Relaxed structures from a DFT study of an adlayer of NO on Si-terminated NiSi2(111)

They can include metastable forms and reference structures, such as a clean host or a free molecule. Learned potentials proposed many of the starting structures, and made any amorphous part.

A slab (N12Ni36O12Si72), relaxed in rev-vdW-DF2 with the first 54 atoms held:
132
Lattice="11.5344 0 0 -5.7672 9.9891 0 0 0 27.5" pbc="T T F"
Si 0 2.22 6
Si 3.845 2.22 6
Si 7.69 2.22 6
Si -1.922 5.55 6
Si 1.922 5.55 6
Si 5.767 5.55 6
Si -3.845 8.879 6
Si 0 8.879 6
Si 3.845 8.879 6
Ni 1.922 1.11 6.785
Ni 5.767 1.11 6.785
Ni 9.612 1.11 6.785
Ni 0 4.44 6.785
Ni 3.845 4.44 6.785
Ni 7.69 4.44 6.785
Ni -1.922 7.769 6.785
Ni 1.922 7.769 6.785
Ni 5.767 7.769 6.785
Si 0 0 7.57
Si 3.845 0 7.57
Si 7.69 0 7.57
Si -1.922 3.33 7.57
Si 1.922 3.33 7.57
Si 5.767 3.33 7.57
Si -3.845 6.659 7.57
Si 0 6.659 7.57
Si 3.845 6.659 7.57
Si 1.922 1.11 9.139
Si 5.767 1.11 9.139
Si 9.612 1.11 9.139
Si 0 4.44 9.139
Si 3.845 4.44 9.139
Si 7.69 4.44 9.139
Si -1.922 7.769 9.139
Si 1.922 7.769 9.139
Si 5.767 7.769 9.139
Ni 0 0 9.924
Ni 3.845 0 9.924
Ni 7.69 0 9.924
Ni -1.922 3.33 9.924
Ni 1.922 3.33 9.924
Ni 5.767 3.33 9.924
Ni -3.845 6.659 9.924
Ni 0 6.659 9.924
Ni 3.845 6.659 9.924
Si 0 2.22 10.709
Si 3.845 2.22 10.709
Si 7.69 2.22 10.709
Si -1.922 5.55 10.709
Si 1.922 5.55 10.709
Si 5.767 5.55 10.709
Si -3.845 8.879 10.709
Si 0 8.879 10.709
Si 3.845 8.879 10.709
Si 7.748 0.025 12.25
Si 1.948 3.34 12.318
Si 5.678 3.291 12.337
Si 9.599 3.325 12.29
Si 7.696 6.55 12.32
Si -0.007 6.658 12.272
Si 3.887 6.667 12.274
Si -5.706 9.94 12.285
Si -1.933 9.98 12.303
Ni 0.011 2.204 12.992
Ni 7.653 2.23 13.032
Ni 5.723 5.496 13.014
Ni 1.933 5.612 12.98
Ni -3.826 8.761 13.005
Ni 0.069 8.935 12.972
Ni 3.906 8.889 13.05
Ni -1.872 5.472 13.19
Ni 3.733 2.143 13.277
Si 9.605 1.121 13.79
Si -1.838 7.772 13.762
Si 5.748 1.129 13.944
Si 1.984 7.868 13.879
Si 1.794 0.921 14.026
Si 0.087 4.396 13.977
Si 3.834 4.481 14.016
Si 7.585 4.467 13.966
Si 5.75 7.658 14.024
Si 1.901 5.833 15.239
Si 0.141 9.024 15.3
Si 0.009 2.236 15.355
Si 7.649 2.302 15.353
Si -3.715 8.551 15.377
Si 3.877 8.937 15.496
Si -2.077 5.604 15.633
Si 3.987 2.277 15.708
Ni 9.613 1.261 15.985
Ni -1.622 7.871 15.988
Ni 5.915 1.146 16.248
Ni 0.765 4.21 16.228
Ni 7.581 4.509 16.239
Ni 1.903 7.897 16.179
Ni 1.072 0.363 16.259
Ni 3.403 4.535 16.294
Si 5.556 5.555 16.322
Ni 5.797 7.903 16.349
N 2.741 1.394 16.842
N -0.862 5.005 17.008
Si 9.057 2.946 17.436
Si 1.478 2.458 17.537
N 2.105 4.042 17.721
Si -0.922 6.644 17.71
N 4.579 5.097 17.805
Si -1.568 9.264 17.783
Si 4.692 9.845 17.894
O 3.365 0.743 17.954
Si 5.894 2.618 18.001
O -1.297 3.979 18.001
Si 7.846 5.976 18.041
N 6.581 7.349 17.992
N 5.85 0.048 18.139
N 0.566 0.335 18.137
N 9.401 1.306 18.116
N 7.478 3.507 18.11
Si 3.001 6.263 18.141
N 1.554 7.481 18.186
Si 1.864 9.248 18.194
O 8.079 0.882 18.467
O 4.835 3.844 18.541
O 0.335 6.995 18.724
O 0.71 1.684 18.768
O 2.102 4.966 18.802
N -2.307 6.835 18.779
O 3.966 7.439 18.833
N 3.556 8.808 18.761
O 5.705 1.266 19.044
O -2.346 8.296 18.986
O 7.599 4.63 19.062
O 6.448 7.915 19.08

A slab (N13Ni36O13Si72), relaxed in rev-vdW-DF2 with the first 54 atoms held:
134
Lattice="11.5344 0 0 -5.7672 9.9891 0 0 0 27.5" pbc="T T F"
Si 0 2.22 6
Si 3.845 2.22 6
Si 7.69 2.22 6
Si -1.922 5.55 6
Si 1.922 5.55 6
Si 5.767 5.55 6
Si -3.845 8.879 6
Si 0 8.879 6
Si 3.845 8.879 6
Ni 1.922 1.11 6.785
Ni 5.767 1.11 6.785
Ni 9.612 1.11 6.785
Ni 0 4.44 6.785
Ni 3.845 4.44 6.785
Ni 7.69 4.44 6.785
Ni -1.922 7.769 6.785
Ni 1.922 7.769 6.785
Ni 5.767 7.769 6.785
Si 0 0 7.57
Si 3.845 0 7.57
Si 7.69 0 7.57
Si -1.922 3.33 7.57
Si 1.922 3.33 7.57
Si 5.767 3.33 7.57
Si -3.845 6.659 7.57
Si 0 6.659 7.57
Si 3.845 6.659 7.57
Si 1.922 1.11 9.139
Si 5.767 1.11 9.139
Si 9.612 1.11 9.139
Si 0 4.44 9.139
Si 3.845 4.44 9.139
Si 7.69 4.44 9.139
Si -1.922 7.769 9.139
Si 1.922 7.769 9.139
Si 5.767 7.769 9.139
Ni 0 0 9.924
Ni 3.845 0 9.924
Ni 7.69 0 9.924
Ni -1.922 3.33 9.924
Ni 1.922 3.33 9.924
Ni 5.767 3.33 9.924
Ni -3.845 6.659 9.924
Ni 0 6.659 9.924
Ni 3.845 6.659 9.924
Si 0 2.22 10.709
Si 3.845 2.22 10.709
Si 7.69 2.22 10.709
Si -1.922 5.55 10.709
Si 1.922 5.55 10.709
Si 5.767 5.55 10.709
Si -3.845 8.879 10.709
Si 0 8.879 10.709
Si 3.845 8.879 10.709
Si 1.972 3.326 12.333
Si 5.698 3.282 12.342
Si 9.571 3.324 12.273
Si 7.7 6.625 12.294
Si -0.007 6.655 12.276
Si 3.92 6.66 12.288
Si -5.695 9.981 12.304
Si -1.901 9.969 12.336
Si 1.934 9.966 12.258
Ni 7.641 2.176 13.008
Ni -0.002 2.271 13.028
Ni -1.926 5.506 13.03
Ni 5.786 5.495 12.98
Ni 1.965 5.603 13.019
Ni -3.803 8.831 12.977
Ni 3.879 8.902 12.986
Ni 0.054 8.848 13.068
Ni 3.773 2.147 13.253
Si 9.604 1.148 13.775
Si 0.046 4.506 13.847
Si -1.927 7.746 13.92
Si 5.834 7.69 13.87
Si 1.797 0.971 14.022
Si 5.757 1.06 13.977
Si 7.647 4.425 13.971
Si 3.882 4.479 13.973
Si 2.013 7.796 13.959
Si 3.975 9.002 15.271
Si 7.739 2.198 15.351
Si -0.056 2.449 15.399
Si -1.927 5.509 15.386
Si 1.98 5.729 15.408
Si 0.205 8.853 15.452
Si 3.989 2.242 15.692
Ni 9.739 1.17 16.031
Ni 0.095 4.661 16.066
Ni 5.694 7.717 16.09
Si -3.724 8.544 16.128
Ni 1.07 0.578 16.245
Ni 5.965 1.119 16.246
Ni 7.854 4.365 16.246
Ni 3.723 4.461 16.193
Si 5.823 5.422 16.205
Ni -1.628 7.711 16.153
Ni 2.24 7.971 16.299
N 2.664 1.55 16.82
N 4.092 7.614 17.18
N 7.129 7.362 17.315
Si 1.305 2.944 17.576
Si 9.255 2.851 17.572
N 2.668 3.975 17.734
Si -1.567 9.383 17.724
Si 10.739 0.068 17.803
N 4.923 5.178 17.781
Si -0.192 6.059 17.819
O 3.34 0.856 17.895
Si 6.042 2.686 17.946
Si 1.638 9.381 17.944
Si 8.055 6.017 18.044
N 5.796 0.188 18.109
N 7.669 3.478 18.098
N -0.031 4.285 18.106
N -1.821 6.837 18.065
N 9.428 1.177 18.204
N 0.789 0.467 18.272
Si 3.549 6.337 18.346
O 4.401 8.594 18.307
N 1.911 7.652 18.399
O -1.276 3.75 18.55
O 2.366 5.157 18.463
O 5.13 3.972 18.552
O 0.77 1.858 18.72
O 8.282 0.549 18.765
O 0.662 7.088 18.802
O 7.089 7.209 18.813
O -1.813 8.113 18.869
O 5.766 1.37 19.02
O 7.764 4.631 19.01
N 4.13 6.375 20.15
O 4.05 7.333 20.843

A slab (N13Ni36O13Si72), relaxed in rev-vdW-DF2 with the first 54 atoms held:
134
Lattice="11.5344 0 0 -5.7672 9.9891 0 0 0 27.5" pbc="T T F"
Si 0 2.22 6
Si 3.845 2.22 6
Si 7.69 2.22 6
Si -1.922 5.55 6
Si 1.922 5.55 6
Si 5.767 5.55 6
Si -3.845 8.879 6
Si 0 8.879 6
Si 3.845 8.879 6
Ni 1.922 1.11 6.785
Ni 5.767 1.11 6.785
Ni 9.612 1.11 6.785
Ni 0 4.44 6.785
Ni 3.845 4.44 6.785
Ni 7.69 4.44 6.785
Ni -1.922 7.769 6.785
Ni 1.922 7.769 6.785
Ni 5.767 7.769 6.785
Si 0 0 7.57
Si 3.845 0 7.57
Si 7.69 0 7.57
Si -1.922 3.33 7.57
Si 1.922 3.33 7.57
Si 5.767 3.33 7.57
Si -3.845 6.659 7.57
Si 0 6.659 7.57
Si 3.845 6.659 7.57
Si 1.922 1.11 9.139
Si 5.767 1.11 9.139
Si 9.612 1.11 9.139
Si 0 4.44 9.139
Si 3.845 4.44 9.139
Si 7.69 4.44 9.139
Si -1.922 7.769 9.139
Si 1.922 7.769 9.139
Si 5.767 7.769 9.139
Ni 0 0 9.924
Ni 3.845 0 9.924
Ni 7.69 0 9.924
Ni -1.922 3.33 9.924
Ni 1.922 3.33 9.924
Ni 5.767 3.33 9.924
Ni -3.845 6.659 9.924
Ni 0 6.659 9.924
Ni 3.845 6.659 9.924
Si 0 2.22 10.709
Si 3.845 2.22 10.709
Si 7.69 2.22 10.709
Si -1.922 5.55 10.709
Si 1.922 5.55 10.709
Si 5.767 5.55 10.709
Si -3.845 8.879 10.709
Si 0 8.879 10.709
Si 3.845 8.879 10.709
Si 0.076 0.009 12.329
Si 1.985 3.326 12.294
Si 5.744 3.271 12.339
Si 9.56 3.348 12.271
Si 3.922 6.649 12.287
Si -3.837 6.685 12.309
Si 0.033 6.67 12.275
Si -1.878 9.961 12.282
Si 1.97 9.955 12.274
Ni 7.69 2.165 13.031
Ni -0.039 2.307 12.967
Ni 5.815 5.49 12.99
Ni -1.926 5.571 13.029
Ni 1.998 5.569 12.998
Ni 0.055 8.858 13.039
Ni 3.905 8.884 12.973
Ni 3.803 2.131 13.196
Ni -3.741 8.895 13.195
Si 9.648 1.062 13.842
Si 0.046 4.53 13.797
Si 5.771 7.714 13.771
Si 7.687 4.39 13.925
Si 2.056 7.764 13.907
Si 5.793 1.081 13.959
Si 1.749 1.207 13.993
Si 3.939 4.409 13.952
Si -1.804 7.727 14.11
Si -0.131 2.514 15.297
Si 2.052 5.528 15.324
Si 0.184 8.894 15.346
Si 7.856 2.062 15.391
Si -1.929 5.538 15.367
Si -3.77 9.079 15.516
Si 3.944 1.855 15.673
Ni 5.733 7.515 15.943
Ni 0.063 4.666 16.022
Si 3.83 8.694 15.992
Ni 9.897 1.015 16.088
Si 5.807 5.238 16.109
Ni 6.053 1.016 16.241
Ni 3.706 4.14 16.176
Ni 7.929 4.266 16.184
Ni 1.873 7.636 16.186
N -3.946 7.528 16.325
N 2.983 0.366 16.4
Ni 1.115 1.076 16.381
Ni -0.656 7.166 16.46
Si 9.328 2.701 17.547
N 4.588 7.812 17.527
N 2.613 3.852 17.699
N 4.916 5.051 17.68
O -3.731 7.27 17.727
O -2.349 9.945 17.73
Si -2.912 5.793 17.828
Si -1.046 8.898 17.835
Si 6.146 2.595 17.927
Si 1.277 2.779 17.884
Si 1.992 9.174 17.922
N 0.064 4.118 18.002
N 6.134 0.04 18.087
N 9.749 1.052 18.149
N 7.772 3.438 18.073
Si 0.477 5.877 18.143
Si -0.129 0.257 18.16
O 2.327 5.149 18.324
Si 3.667 6.374 18.323
N -1.284 6.5 18.313
O -1.239 3.744 18.453
O 5.187 3.873 18.517
O 5.304 8.62 18.511
N 2.291 7.551 18.681
O 8.705 0.285 18.767
O 7.921 4.661 18.93
O 6.009 1.237 19
O -1.418 7.787 19.068
O 1.103 6.986 19.276
O 1.236 2.042 19.481
N 0.733 0.799 19.623
N 4.363 6.355 20.09
O 3.955 5.552 20.866

A slab (N13Ni36O13Si72), relaxed in rev-vdW-DF2 with the first 54 atoms held:
134
Lattice="11.5344 0 0 -5.7672 9.9891 0 0 0 27.5" pbc="T T F"
Si 0 2.22 6
Si 3.845 2.22 6
Si 7.69 2.22 6
Si -1.922 5.55 6
Si 1.922 5.55 6
Si 5.767 5.55 6
Si -3.845 8.879 6
Si 0 8.879 6
Si 3.845 8.879 6
Ni 1.922 1.11 6.785
Ni 5.767 1.11 6.785
Ni 9.612 1.11 6.785
Ni 0 4.44 6.785
Ni 3.845 4.44 6.785
Ni 7.69 4.44 6.785
Ni -1.922 7.769 6.785
Ni 1.922 7.769 6.785
Ni 5.767 7.769 6.785
Si 0 0 7.57
Si 3.845 0 7.57
Si 7.69 0 7.57
Si -1.922 3.33 7.57
Si 1.922 3.33 7.57
Si 5.767 3.33 7.57
Si -3.845 6.659 7.57
Si 0 6.659 7.57
Si 3.845 6.659 7.57
Si 1.922 1.11 9.139
Si 5.767 1.11 9.139
Si 9.612 1.11 9.139
Si 0 4.44 9.139
Si 3.845 4.44 9.139
Si 7.69 4.44 9.139
Si -1.922 7.769 9.139
Si 1.922 7.769 9.139
Si 5.767 7.769 9.139
Ni 0 0 9.924
Ni 3.845 0 9.924
Ni 7.69 0 9.924
Ni -1.922 3.33 9.924
Ni 1.922 3.33 9.924
Ni 5.767 3.33 9.924
Ni -3.845 6.659 9.924
Ni 0 6.659 9.924
Ni 3.845 6.659 9.924
Si 0 2.22 10.709
Si 3.845 2.22 10.709
Si 7.69 2.22 10.709
Si -1.922 5.55 10.709
Si 1.922 5.55 10.709
Si 5.767 5.55 10.709
Si -3.845 8.879 10.709
Si 0 8.879 10.709
Si 3.845 8.879 10.709
Si 1.967 3.344 12.317
Si 5.682 3.29 12.344
Si 9.575 3.309 12.27
Si 0.013 6.649 12.264
Si 7.687 6.606 12.263
Si 3.904 6.67 12.278
Si -5.692 9.972 12.296
Si -1.906 9.968 12.311
Si 1.95 9.961 12.281
Ni 7.63 2.184 13.001
Ni 0.008 2.255 13.036
Ni -1.92 5.497 13.004
Ni 5.767 5.51 12.99
Ni 1.966 5.611 13.018
Ni -3.801 8.792 13.038
Ni 3.919 8.894 13.042
Ni 0.047 8.851 13.064
Ni 3.746 2.134 13.245
Si 9.592 1.159 13.784
Si 0.054 4.496 13.829
Si 7.638 4.43 13.914
Si -1.869 7.711 13.86
Si 2.017 7.812 13.947
Si 1.788 0.977 14.037
Si 5.745 1.076 13.968
Si 3.864 4.476 13.969
Si 5.82 7.646 13.982
Si 7.692 2.253 15.342
Si -1.901 5.543 15.343
Si -0.06 2.449 15.413
Si 1.979 5.756 15.413
Si -3.726 8.671 15.42
Si 0.176 8.892 15.446
Si 4.049 9.039 15.361
Si 3.93 2.281 15.677
Ni 9.679 1.253 16.032
Ni 0.094 4.676 16.041
Si 5.818 5.522 16.149
Ni -1.714 7.779 16.101
Ni 5.917 1.183 16.232
Ni 7.825 4.446 16.172
Ni 3.73 4.519 16.19
Ni 2.203 8.015 16.244
Ni 1.051 0.54 16.271
Ni 5.885 7.845 16.282
N 2.586 1.598 16.808
N 4.136 7.759 17.178
Si 1.267 3.045 17.575
Si 9.206 2.951 17.562
N 2.65 4.041 17.743
N 4.876 5.232 17.688
Si -0.22 6.15 17.729
Si -1.625 9.437 17.663
Si 10.673 0.205 17.805
Si -3.419 5.977 17.801
O 3.268 0.885 17.871
Si 5.997 2.754 17.933
N 6.851 7.273 17.927
Si 1.609 9.457 17.904
N -1.875 6.908 18.002
N 5.742 0.24 18.076
N 7.616 3.573 18.092
N -0.069 4.387 18.087
N 9.356 1.296 18.224
N 0.727 0.551 18.293
Si 3.51 6.42 18.257
O 4.192 8.78 18.271
N 1.901 7.723 18.368
O -1.323 3.866 18.526
O 5.096 4.057 18.521
O 2.389 5.208 18.53
O 8.184 0.679 18.731
O 0.707 1.958 18.705
O 0.632 7.17 18.725
O -1.94 8.169 18.811
O 5.692 1.428 18.989
O 7.737 4.77 18.962
O 6.44 7.494 19.097
N 4.533 6.732 19.794
O 4.237 7.165 20.852

A slab (N13Ni36O13Si72), relaxed in rev-vdW-DF2 with the first 54 atoms held:
134
Lattice="11.5344 0 0 -5.7672 9.9891 0 0 0 27.5" pbc="T T F"
Si 0 2.22 6
Si 3.845 2.22 6
Si 7.69 2.22 6
Si -1.922 5.55 6
Si 1.922 5.55 6
Si 5.767 5.55 6
Si -3.845 8.879 6
Si 0 8.879 6
Si 3.845 8.879 6
Ni 1.922 1.11 6.785
Ni 5.767 1.11 6.785
Ni 9.612 1.11 6.785
Ni 0 4.44 6.785
Ni 3.845 4.44 6.785
Ni 7.69 4.44 6.785
Ni -1.922 7.769 6.785
Ni 1.922 7.769 6.785
Ni 5.767 7.769 6.785
Si 0 0 7.57
Si 3.845 0 7.57
Si 7.69 0 7.57
Si -1.922 3.33 7.57
Si 1.922 3.33 7.57
Si 5.767 3.33 7.57
Si -3.845 6.659 7.57
Si 0 6.659 7.57
Si 3.845 6.659 7.57
Si 1.922 1.11 9.139
Si 5.767 1.11 9.139
Si 9.612 1.11 9.139
Si 0 4.44 9.139
Si 3.845 4.44 9.139
Si 7.69 4.44 9.139
Si -1.922 7.769 9.139
Si 1.922 7.769 9.139
Si 5.767 7.769 9.139
Ni 0 0 9.924
Ni 3.845 0 9.924
Ni 7.69 0 9.924
Ni -1.922 3.33 9.924
Ni 1.922 3.33 9.924
Ni 5.767 3.33 9.924
Ni -3.845 6.659 9.924
Ni 0 6.659 9.924
Ni 3.845 6.659 9.924
Si 0 2.22 10.709
Si 3.845 2.22 10.709
Si 7.69 2.22 10.709
Si -1.922 5.55 10.709
Si 1.922 5.55 10.709
Si 5.767 5.55 10.709
Si -3.845 8.879 10.709
Si 0 8.879 10.709
Si 3.845 8.879 10.709
Si 1.927 3.313 12.289
Si 5.709 3.278 12.304
Si 9.614 3.308 12.278
Si 7.702 6.589 12.264
Si 0.034 6.708 12.277
Si 3.88 6.669 12.301
Si -5.723 9.927 12.337
Si -1.943 9.956 12.312
Si 1.963 9.965 12.306
Ni 0.002 2.204 13.023
Ni 7.68 2.214 12.998
Ni 5.775 5.475 12.998
Ni -1.866 5.551 12.976
Ni 1.946 5.569 13.001
Ni -3.791 8.74 13.027
Ni 0.014 8.922 13.056
Ni 3.86 8.862 13.094
Ni 3.723 2.148 13.175
Si 0.048 4.436 13.789
Si 3.837 4.447 13.835
Si 7.731 4.471 13.796
Si 5.795 7.679 13.802
Si 9.583 1.109 13.865
Si 5.756 1.188 13.876
Si 1.826 0.891 14.04
Si -1.899 7.743 13.969
Si 1.906 7.778 14.056
Si -1.768 5.518 15.32
Si -0.044 2.208 15.366
Si 7.791 2.384 15.382
Si 1.942 5.567 15.365
Si -0.027 9.155 15.375
Si 3.899 2.425 15.572
Ni 5.291 8.424 15.828
Si -3.836 8.228 15.897
Ni 0.105 4.35 16.004
Ni 7.75 4.634 15.981
Ni 3.984 4.721 16.018
Ni 5.869 1.412 16.114
Ni 9.626 1.227 16.17
Ni -1.494 7.732 16.213
Si 2.98 9.137 16.215
Ni 1.223 0.522 16.299
Si 5.724 6.289 16.341
Ni 1.287 7.586 16.355
N 7.438 6.506 16.688
N 2.607 1.8 16.81
N 4.053 8.065 17.318
Si 1.305 3.187 17.567
Si -1.454 9.671 17.611
Si 6.012 3.096 17.739
N 4.713 5.58 17.664
Si 9.192 2.823 17.823
O 3.329 1.062 17.851
N 7.677 3.83 17.889
N 5.888 0.561 18.013
N -0.117 4.487 18.005
O 2.46 4.256 18.131
N -1.627 7.06 18.109
Si 10.565 0.437 18.15
N 0.71 0.711 18.224
Si 0.223 6.23 18.22
Si 1.713 9.712 18.187
Si 3.307 6.717 18.316
O -1.358 4.007 18.448
O 5.096 4.375 18.388
N 2.026 5.566 18.366
Si -3.454 6.521 18.416
N 1.731 7.952 18.505
O 4.542 8.819 18.509
O 0.76 2.091 18.682
O 5.788 1.802 18.843
O -1.573 8.433 18.766
O 7.79 4.893 18.88
N 9.401 1.476 19.052
O 8.235 0.7 19.33
O -4.219 7.542 19.281
O 0.705 7.376 19.398
N 3.864 6.571 20.178
O 3.706 7.474 20.916

A slab (N13Ni36O13Si72, net moment 2.4 μB), relaxed in rev-vdW-DF2 with the first 54 atoms held:
134
Lattice="11.5344 0 0 -5.7672 9.9891 0 0 0 27.5" pbc="T T F"
Si 0 2.22 6
Si 3.845 2.22 6
Si 7.69 2.22 6
Si -1.922 5.55 6
Si 1.922 5.55 6
Si 5.767 5.55 6
Si -3.845 8.879 6
Si 0 8.879 6
Si 3.845 8.879 6
Ni 1.922 1.11 6.785
Ni 5.767 1.11 6.785
Ni 9.612 1.11 6.785
Ni 0 4.44 6.785
Ni 3.845 4.44 6.785
Ni 7.69 4.44 6.785
Ni -1.922 7.769 6.785
Ni 1.922 7.769 6.785
Ni 5.767 7.769 6.785
Si 0 0 7.57
Si 3.845 0 7.57
Si 7.69 0 7.57
Si -1.922 3.33 7.57
Si 1.922 3.33 7.57
Si 5.767 3.33 7.57
Si -3.845 6.659 7.57
Si 0 6.659 7.57
Si 3.845 6.659 7.57
Si 1.922 1.11 9.139
Si 5.767 1.11 9.139
Si 9.612 1.11 9.139
Si 0 4.44 9.139
Si 3.845 4.44 9.139
Si 7.69 4.44 9.139
Si -1.922 7.769 9.139
Si 1.922 7.769 9.139
Si 5.767 7.769 9.139
Ni 0 0 9.924
Ni 3.845 0 9.924
Ni 7.69 0 9.924
Ni -1.922 3.33 9.924
Ni 1.922 3.33 9.924
Ni 5.767 3.33 9.924
Ni -3.845 6.659 9.924
Ni 0 6.659 9.924
Ni 3.845 6.659 9.924
Si 0 2.22 10.709
Si 3.845 2.22 10.709
Si 7.69 2.22 10.709
Si -1.922 5.55 10.709
Si 1.922 5.55 10.709
Si 5.767 5.55 10.709
Si -3.845 8.879 10.709
Si 0 8.879 10.709
Si 3.845 8.879 10.709
Si 0.076 0.01 12.332
Si 1.985 3.327 12.293
Si 5.744 3.27 12.336
Si 9.561 3.35 12.27
Si -3.838 6.688 12.31
Si 0.035 6.672 12.277
Si 3.923 6.651 12.287
Si -1.879 9.959 12.284
Si 1.972 9.955 12.276
Ni 7.691 2.167 13.031
Ni -0.04 2.31 12.968
Ni 5.816 5.487 12.983
Ni -1.927 5.576 13.026
Ni 2.001 5.57 13
Ni 0.056 8.86 13.04
Ni 3.906 8.884 12.977
Ni 3.8 2.13 13.194
Ni -3.741 8.896 13.204
Si 9.648 1.065 13.848
Si 0.044 4.534 13.796
Si 5.771 7.707 13.773
Si 7.688 4.394 13.923
Si 2.058 7.764 13.916
Si 5.793 1.085 13.953
Si 1.744 1.214 13.999
Si 3.946 4.407 13.953
Si -1.802 7.733 14.116
Si -0.127 2.529 15.301
Si 2.063 5.518 15.325
Si 0.196 8.901 15.346
Si 7.855 2.077 15.389
Si -1.929 5.542 15.363
Si -3.777 9.088 15.523
Si 3.934 1.862 15.665
Ni 5.723 7.55 15.947
Ni 0.063 4.683 16.02
Si 3.817 8.711 16.019
Ni 9.892 1.034 16.097
Si 5.814 5.269 16.091
Ni 6.048 1.03 16.231
Ni 3.717 4.145 16.179
Ni 7.927 4.284 16.184
Ni 1.869 7.619 16.204
N -3.958 7.543 16.342
N 2.974 0.38 16.402
Ni 1.105 1.087 16.392
Ni -0.683 7.188 16.445
N 4.589 7.846 17.546
Si 9.33 2.721 17.552
N 2.62 3.871 17.698
N 4.902 5.078 17.65
O -3.749 7.284 17.745
O -2.357 9.962 17.733
Si -2.924 5.809 17.828
Si -1.054 8.913 17.832
Si 6.144 2.618 17.911
Si 1.285 2.796 17.893
Si 1.992 9.205 17.909
N 0.068 4.135 18.002
N 6.127 0.058 18.075
N 7.772 3.451 18.073
Si 0.466 5.898 18.128
Si -0.135 0.287 18.173
N 9.744 1.075 18.161
O 2.336 5.164 18.33
Si 3.666 6.399 18.317
N -1.294 6.518 18.301
O -1.234 3.761 18.457
O 5.194 3.908 18.496
O 5.306 8.653 18.535
N 2.276 7.571 18.638
O 8.691 0.314 18.77
O 7.92 4.671 18.931
O 5.999 1.257 18.984
O -1.424 7.802 19.064
O 1.094 7.01 19.253
O 1.254 2.077 19.492
N 0.695 0.856 19.667
N 4.334 6.359 20.018
O 4.172 5.56 20.893

A slab (N14Ni36O14Si72), relaxed in rev-vdW-DF2 with the first 54 atoms held:
136
Lattice="11.5344 0 0 -5.7672 9.9891 0 0 0 27.5" pbc="T T F"
Si 0 2.22 6
Si 3.845 2.22 6
Si 7.69 2.22 6
Si -1.922 5.55 6
Si 1.922 5.55 6
Si 5.767 5.55 6
Si -3.845 8.879 6
Si 0 8.879 6
Si 3.845 8.879 6
Ni 1.922 1.11 6.785
Ni 5.767 1.11 6.785
Ni 9.612 1.11 6.785
Ni 0 4.44 6.785
Ni 3.845 4.44 6.785
Ni 7.69 4.44 6.785
Ni -1.922 7.769 6.785
Ni 1.922 7.769 6.785
Ni 5.767 7.769 6.785
Si 0 0 7.57
Si 3.845 0 7.57
Si 7.69 0 7.57
Si -1.922 3.33 7.57
Si 1.922 3.33 7.57
Si 5.767 3.33 7.57
Si -3.845 6.659 7.57
Si 0 6.659 7.57
Si 3.845 6.659 7.57
Si 1.922 1.11 9.139
Si 5.767 1.11 9.139
Si 9.612 1.11 9.139
Si 0 4.44 9.139
Si 3.845 4.44 9.139
Si 7.69 4.44 9.139
Si -1.922 7.769 9.139
Si 1.922 7.769 9.139
Si 5.767 7.769 9.139
Ni 0 0 9.924
Ni 3.845 0 9.924
Ni 7.69 0 9.924
Ni -1.922 3.33 9.924
Ni 1.922 3.33 9.924
Ni 5.767 3.33 9.924
Ni -3.845 6.659 9.924
Ni 0 6.659 9.924
Ni 3.845 6.659 9.924
Si 0 2.22 10.709
Si 3.845 2.22 10.709
Si 7.69 2.22 10.709
Si -1.922 5.55 10.709
Si 1.922 5.55 10.709
Si 5.767 5.55 10.709
Si -3.845 8.879 10.709
Si 0 8.879 10.709
Si 3.845 8.879 10.709
Si 3.899 0.029 12.323
Si 5.745 3.32 12.315
Si 9.592 3.321 12.251
Si 3.87 6.635 12.292
Si 0.048 6.664 12.252
Si 7.66 6.691 12.269
Si -5.718 9.923 12.348
Si 2.008 9.973 12.276
Si 1.971 3.238 12.369
Ni -0.068 2.165 13.027
Ni 7.7 2.223 12.991
Ni 1.933 5.516 12.983
Ni 5.776 5.546 12.99
Ni -1.952 5.565 12.966
Ni 0.107 8.905 13.038
Ni 3.89 8.823 13.065
Ni -3.757 8.897 13.107
Ni 3.886 2.182 13.267
Si -0.021 4.408 13.666
Si -1.723 7.752 13.831
Si 7.626 4.492 13.932
Si 9.547 0.997 13.959
Si 5.864 1.109 13.991
Si 3.898 4.485 13.952
Si 1.991 7.71 13.976
Si 5.768 7.673 14.027
Si 1.838 1.145 14.065
Si 7.833 2.346 15.284
Si 1.855 5.43 15.317
Si -2.042 5.592 15.29
Si -3.577 8.343 15.301
Si -0.374 2.188 15.438
Si 0.189 8.958 15.429
Si 4.316 2.3 15.75
Ni -0.184 4.453 15.814
Si 3.809 8.691 15.907
Ni -1.512 7.672 16.131
Ni 7.832 4.417 16.224
Ni 3.732 4.487 16.183
Si 5.83 5.435 16.198
Ni 6.304 1.141 16.297
Ni 1.769 7.475 16.269
Ni 6.038 7.654 16.319
Ni 9.284 0.945 16.385
Ni 1.41 1.273 16.379
N -4.302 9.324 16.571
N 3.336 1.156 16.712
Si 0.972 3.379 17.441
N 4.504 7.895 17.465
N 2.497 4.165 17.627
N 4.863 5.219 17.713
O -3.559 9.078 17.739
N -0.183 4.797 17.756
Si 0.136 6.569 17.762
Si -1.823 9.538 17.76
Si 6.117 2.778 17.966
Si -2.913 5.725 17.972
N 7.139 6.972 18.029
N 5.984 0.291 18.057
Si 9.42 2.713 18.101
N 7.781 3.513 18.142
N -1.593 7.034 18.091
Si 1.994 9.787 18.064
Si 10.625 0.434 18.186
N 0.661 1.166 18.228
O 3.601 1.178 18.172
N 2.112 7.929 18.238
Si 3.551 6.545 18.26
O -1.472 4.425 18.364
O 2.33 5.34 18.421
O 5.112 4.035 18.519
O 0.147 2.527 18.635
O 4.842 8.808 18.558
O -1.679 8.231 18.93
O 5.95 1.469 19.012
O 0.904 7.467 18.963
O 7.833 4.656 19.102
O 6.641 7.016 19.123
N 9.615 1.379 19.349
O 8.394 0.597 19.423
N 4.091 6.716 20.112
O 4.112 5.734 20.772
